Relaxed structures: P63mc GaN(10-10) on C2/c GdNbO4(110)

4 cells of GaN(10-10) on 2 of GdNbO4(110), with [0001] along [001]; the film is strained by −0.9% and −4.7% in the plane and +1.9% along its normal. The learned potential PET-MAD placed the film on the substrate, for up to three pairs of terminations. DFT then relaxed up to 6 Å on each side of the interface, with the rest of the substrate held and the rest of the film rigid, and the same atoms of each slab alone.

The strained slab of P63mc GaN(10-10) alone (56 Ga and 56 N atoms), relaxed in r2SCAN+rVV10:
112
Lattice="5.095 0 0 0.3977 12.2277 0 0 0 32" pbc="T T F"
N 1.165 0.273 7.063
N 1.265 3.329 7.062
N 1.364 6.386 7.063
N 1.464 9.443 7.062
Ga 2.942 0.283 7.356
Ga 3.042 3.34 7.356
Ga 3.141 6.397 7.356
Ga 3.24 9.454 7.356
Ga 0.627 1.817 7.96
Ga 0.726 4.874 7.96
Ga 0.826 7.931 7.96
Ga 0.925 10.988 7.96
N 3.805 1.788 8.073
N 3.905 4.845 8.073
N 4.004 7.902 8.073
N 4.104 10.959 8.073
N 1.23 1.8 9.878
Ga 3.143 1.811 9.947
N 1.33 4.856 9.878
Ga 3.243 4.868 9.947
N 1.429 7.913 9.878
Ga 3.342 7.925 9.947
N 1.529 10.97 9.878
Ga 3.442 10.982 9.947
Ga 0.576 0.286 10.848
Ga 0.675 3.343 10.848
Ga 0.774 6.4 10.848
Ga 0.874 9.457 10.848
N 3.741 0.266 10.883
N 3.84 3.323 10.883
N 3.94 6.38 10.883
N 4.039 9.437 10.883
N 1.184 0.271 12.693
Ga 3.111 0.283 12.709
N 1.284 3.328 12.693
Ga 3.21 3.34 12.709
N 1.383 6.385 12.693
Ga 3.31 6.397 12.709
N 1.483 9.442 12.693
Ga 3.409 9.454 12.709
Ga 0.613 1.813 13.672
N 3.781 1.798 13.688
Ga 0.713 4.87 13.672
N 3.881 4.855 13.688
Ga 0.812 7.927 13.672
N 3.98 7.912 13.688
Ga 0.911 10.984 13.672
N 4.08 10.969 13.688
N 1.234 1.8 15.502
Ga 3.161 1.811 15.518
N 1.333 4.856 15.502
Ga 3.26 4.868 15.518
N 1.433 7.913 15.502
Ga 3.359 7.925 15.518
N 1.532 10.97 15.502
Ga 3.459 10.982 15.518
Ga 0.563 0.285 16.482
N 3.732 0.27 16.498
Ga 0.663 3.342 16.482
N 3.831 3.326 16.498
Ga 0.762 6.399 16.482
N 3.93 6.383 16.498
N 4.03 9.44 16.498
Ga 0.862 9.456 16.482
N 1.184 0.271 18.312
Ga 3.111 0.283 18.328
N 1.284 3.328 18.312
Ga 3.21 3.34 18.328
N 1.383 6.385 18.312
Ga 3.31 6.397 18.328
N 1.483 9.442 18.312
Ga 3.409 9.454 18.328
Ga 0.613 1.813 19.292
N 3.781 1.798 19.308
Ga 0.713 4.87 19.292
N 3.881 4.855 19.308
Ga 0.812 7.927 19.292
N 3.98 7.912 19.308
Ga 0.911 10.984 19.292
N 4.08 10.969 19.308
N 1.244 1.795 21.117
Ga 3.173 1.812 21.148
N 1.343 4.852 21.117
Ga 3.273 4.869 21.148
N 1.442 7.909 21.117
Ga 3.372 7.926 21.148
N 1.542 10.966 21.117
Ga 3.471 10.983 21.148
Ga 0.545 0.283 22.047
Ga 0.644 3.34 22.047
Ga 0.744 6.397 22.047
Ga 0.843 9.454 22.047
N 3.725 0.27 22.123
N 3.824 3.327 22.123
N 3.924 6.384 22.123
N 4.023 9.441 22.123
N 1.204 0.262 23.924
N 1.304 3.319 23.924
N 1.403 6.375 23.924
N 1.502 9.432 23.924
Ga 3.12 0.286 24.031
Ga 3.22 3.343 24.031
Ga 3.319 6.4 24.031
Ga 3.418 9.457 24.031
Ga 0.436 1.814 24.629
Ga 0.536 4.871 24.629
Ga 0.635 7.928 24.629
Ga 0.735 10.985 24.629
N 3.757 1.798 24.94
N 3.856 4.855 24.94
N 3.956 7.912 24.94
N 4.055 10.969 24.94
